Relaxed structures: I4/mcm Ta2B(001) on Pm-3m YPd3(100)

1 cell of Ta2B(001) on 2 of YPd3(100), with [100] along [011]; the film is strained by +0.1% and +0.1% in the plane and +0.0% along its normal. The learned potential PET-MAD placed the film on the substrate, for up to three pairs of terminations. DFT then relaxed up to 6 Å on each side of the interface, with the rest of the substrate held and the rest of the film rigid, and the same atoms of each slab alone.

The interface (10 B, 18 Pd, 20 Ta and 6 Y atoms), relaxed in r2SCAN+rVV10:
54
Lattice="4.083 4.083 0 -4.083 4.083 0 0 0 35.84" pbc="T T F"
Y 0 0.004 6.577
Y 0 4.087 6.577
Pd 2.039 2.042 6.818
Pd 2.039 6.125 6.818
Pd -0.001 2.042 8.663
Pd -2.043 4.084 8.663
Pd 2.04 4.084 8.663
Pd -0.001 6.125 8.663
Pd -2.043 2.043 10.726
Pd 2.04 2.043 10.726
Y -0.003 4.083 10.732
Y 4.08 4.083 10.732
Pd -0.002 2.043 12.78
Pd -2.043 4.084 12.767
Pd 2.04 4.084 12.767
Pd -0.001 6.126 12.767
Y -0.002 0.013 14.755
Y -0.002 4.073 14.754
Pd -2.022 6.126 14.812
Pd 2.019 6.126 14.812
Pd -0.001 2.044 16.757
Pd -0.001 6.126 16.761
Pd -2.043 4.085 17.088
Pd 2.04 4.085 17.088
Ta -1.43 2.043 18.939
Ta 1.428 2.044 18.939
Ta -0.001 4.704 18.936
Ta -0.001 7.549 18.936
B -2.043 4.085 20.143
B 2.04 4.085 20.142
Ta -0.001 0.688 21.358
Ta -0.001 3.399 21.358
Ta -1.356 6.127 21.358
Ta 1.354 6.127 21.358
B -2.043 4.085 22.549
B 2.04 4.085 22.55
Ta -1.352 2.044 23.779
Ta 1.35 2.043 23.779
Ta -0.001 4.777 23.778
Ta -0.001 7.477 23.778
B 2.04 4.085 24.95
B -2.043 4.085 24.951
Ta -0.002 0.672 26.201
Ta 0 3.417 26.201
Ta -1.374 6.127 26.201
Ta 1.37 6.126 26.2
B -2.041 4.085 27.443
B 2.041 4.084 27.446
Ta -1.385 2.043 28.638
Ta 1.388 2.044 28.642
Ta -0.001 4.739 28.641
Ta -0.001 7.514 28.639
B -2.042 4.082 29.271
B 2.042 4.085 29.275

The strained slab of I4/mcm Ta2B(001) alone (10 B and 20 Ta atoms), relaxed in r2SCAN+rVV10:
30
Lattice="4.083 4.083 0 -4.083 4.083 0 0 0 24" pbc="T T F"
Ta -1.343 2.042 6.844
Ta 1.344 2.045 6.844
Ta 0.002 4.783 6.844
Ta -0.002 7.469 6.844
B -2.042 4.084 7.968
B 2.041 4.085 7.975
Ta 0.001 0.668 9.24
Ta -0.001 3.417 9.24
Ta -1.374 6.125 9.24
Ta 1.374 6.127 9.24
B -2.042 4.084 10.433
B 2.041 4.084 10.428
Ta -1.345 2.042 11.661
Ta 1.345 2.043 11.661
Ta 0 4.781 11.661
Ta 0 7.471 11.661
B -2.042 4.084 12.834
B 2.042 4.084 12.833
Ta -0.001 0.671 14.083
Ta 0.001 3.416 14.083
Ta -1.373 6.126 14.084
Ta 1.372 6.126 14.083
B -2.04 4.085 15.326
B 2.042 4.083 15.328
Ta -1.384 2.042 16.52
Ta 1.389 2.044 16.525
Ta 0 4.739 16.523
Ta 0 7.513 16.522
B -2.041 4.082 17.154
B 2.043 4.085 17.158

The interface (10 B, 18 Pd, 20 Ta and 6 Y atoms), relaxed in r2SCAN+rVV10:
54
Lattice="4.083 4.083 0 -4.083 4.083 0 0 0 36" pbc="T T F"
Y 0 0.004 6.531
Y 0 4.087 6.531
Pd 2.039 2.042 6.771
Pd 2.039 6.125 6.771
Pd -0.001 2.042 8.616
Pd -2.043 4.084 8.617
Pd 2.04 4.084 8.617
Pd -0.001 6.125 8.616
Pd -2.043 2.043 10.679
Pd 2.04 2.043 10.679
Y -0.003 4.083 10.686
Y 4.08 4.083 10.686
Pd 0.005 2.029 12.712
Pd -2.055 4.072 12.714
Pd 2.054 4.096 12.722
Pd 0.017 6.137 12.723
Pd -2.008 6.111 14.582
Pd -2.038 2.063 14.655
Y -0.009 4.04 14.739
Y -0.049 0.051 14.873
Pd 0.516 6.016 16.822
Pd -2.079 4.627 16.901
Pd 1.814 3.364 16.952
Pd -0.769 2.223 17.27
B -0.795 6.526 18.413
Ta -2.741 3.098 19.141
Ta -0.107 4.391 19.062
Ta 1.231 1.766 19.169
Ta 2.68 4.549 19.151
B -0.76 6.512 20.2
B -0.758 2.447 20.542
Ta -0.068 0.35 21.59
Ta 1.339 3.133 21.568
Ta -1.438 4.532 21.56
Ta 1.23 5.844 21.57
B -0.757 2.444 22.597
B -0.759 6.524 22.903
Ta 1.283 1.766 23.992
Ta -2.801 3.124 23.992
Ta -0.08 4.486 23.993
Ta 2.644 4.487 23.992
B -0.759 6.527 25.132
B -0.759 2.444 25.252
Ta -0.099 0.39 26.432
Ta 1.295 3.106 26.432
Ta -1.421 4.5 26.432
Ta 1.27 5.867 26.431
B -0.759 2.444 27.588
B -0.758 6.528 27.701
Ta 1.267 1.781 28.844
Ta -2.787 3.105 28.848
Ta -0.094 4.474 28.846
Ta 2.664 4.503 28.85
B -0.762 6.527 29.481

The strained slab of I4/mcm Ta2B(001) alone (10 B and 20 Ta atoms), relaxed in r2SCAN+rVV10:
30
Lattice="4.083 4.083 0 -4.083 4.083 0 0 0 24" pbc="T T F"
B -0.72 6.525 6.494
Ta 1.298 1.777 7.166
Ta -2.739 3.106 7.166
Ta -0.056 4.46 7.166
Ta 2.698 4.506 7.166
B -0.72 6.524 8.284
B -0.72 2.442 8.498
Ta -0.039 0.36 9.588
Ta 1.362 3.123 9.588
Ta -1.402 4.523 9.588
Ta 1.281 5.843 9.588
B -0.72 2.442 10.635
B -0.72 6.524 10.892
Ta 1.322 1.762 12.002
Ta -2.762 3.12 12.003
Ta -0.041 4.483 12.003
Ta 2.683 4.484 12.002
B -0.72 6.523 13.142
B -0.72 2.441 13.263
Ta -0.06 0.387 14.442
Ta 1.334 3.102 14.442
Ta -1.382 4.497 14.442
Ta 1.309 5.864 14.442
B -0.72 2.441 15.598
B -0.719 6.524 15.711
Ta 1.306 1.777 16.855
Ta -2.748 3.102 16.858
Ta -0.055 4.471 16.856
Ta 2.703 4.499 16.86
B -0.723 6.523 17.492

The interface (10 B, 18 Pd, 20 Ta and 6 Y atoms), relaxed in r2SCAN+rVV10:
54
Lattice="4.083 4.083 0 -4.083 4.083 0 0 0 35.84" pbc="T T F"
Y 0 0.004 6.736
Y 0 4.087 6.736
Pd 2.039 2.042 6.976
Pd 2.039 6.125 6.976
Pd -0.001 2.042 8.821
Pd -2.043 4.084 8.822
Pd 2.04 4.084 8.822
Pd -0.001 6.125 8.821
Pd -2.043 2.043 10.885
Pd 2.04 2.043 10.885
Y -0.003 4.083 10.891
Y 4.08 4.083 10.891
Pd 0.006 2.038 12.911
Pd -2.039 4.077 12.911
Pd 2.04 4.078 12.921
Pd 0.005 6.125 12.921
Pd -1.973 2.078 14.834
Pd -2.078 6.056 14.835
Y 4.01 4.027 15
Y 0.056 4.156 14.999
Pd 0.216 2.098 16.996
Pd -2.098 3.867 16.995
Pd 1.743 5.037 17.297
Pd -0.954 6.423 17.298
B 0.867 3.322 18.657
B 0.762 7.3 18.658
Ta -1.217 2.598 19.393
Ta -2.597 5.301 19.394
Ta 2.882 3.964 19.511
Ta 0.12 5.284 19.511
B -3.239 3.246 20.559
B 0.837 3.24 20.561
Ta 0.164 1.214 21.872
Ta -1.214 3.919 21.872
Ta 1.525 5.283 21.881
Ta -1.199 6.641 21.881
B 0.832 3.249 23.119
B -3.248 3.252 23.122
Ta -1.207 2.571 24.305
Ta 2.875 3.929 24.306
Ta -2.57 5.291 24.306
Ta 0.154 5.292 24.305
B 0.834 3.249 25.509
B 0.833 7.332 25.506
Ta 0.181 1.208 26.741
Ta -1.208 3.902 26.741
Ta 1.486 5.292 26.742
Ta -1.206 6.681 26.742
B -3.249 3.249 27.98
B 0.836 3.248 27.973
Ta -1.203 2.57 29.112
Ta 2.873 3.929 29.117
Ta -2.569 5.292 29.115
Ta 0.151 5.288 29.113

The strained slab of I4/mcm Ta2B(001) alone (10 B and 20 Ta atoms), relaxed in r2SCAN+rVV10:
30
Lattice="4.083 4.083 0 -4.083 4.083 0 0 0 24" pbc="T T F"
B -3.24 3.241 6.853
B 0.844 3.241 6.853
Ta -1.198 2.566 7.508
Ta 2.885 3.917 7.508
Ta -2.564 5.283 7.508
Ta 0.168 5.283 7.508
B -3.24 3.241 8.705
B 0.843 3.241 8.707
Ta 0.158 1.2 9.934
Ta -1.199 3.927 9.934
Ta 1.529 5.283 9.934
Ta -1.198 6.639 9.934
B -3.24 3.241 11.157
B 0.843 3.241 11.153
Ta -1.198 2.562 12.35
Ta 0.164 5.284 12.35
Ta 2.885 3.92 12.35
Ta -2.56 5.283 12.351
B -3.24 3.24 13.551
B 0.843 3.24 13.554
Ta 0.19 1.2 14.786
Ta -1.199 3.893 14.786
Ta 1.495 5.283 14.787
Ta -1.196 6.673 14.787
B -3.239 3.24 16.025
B 0.846 3.239 16.018
Ta -1.193 2.561 17.157
Ta 2.883 3.92 17.161
Ta -2.559 5.284 17.16
Ta 0.161 5.28 17.158
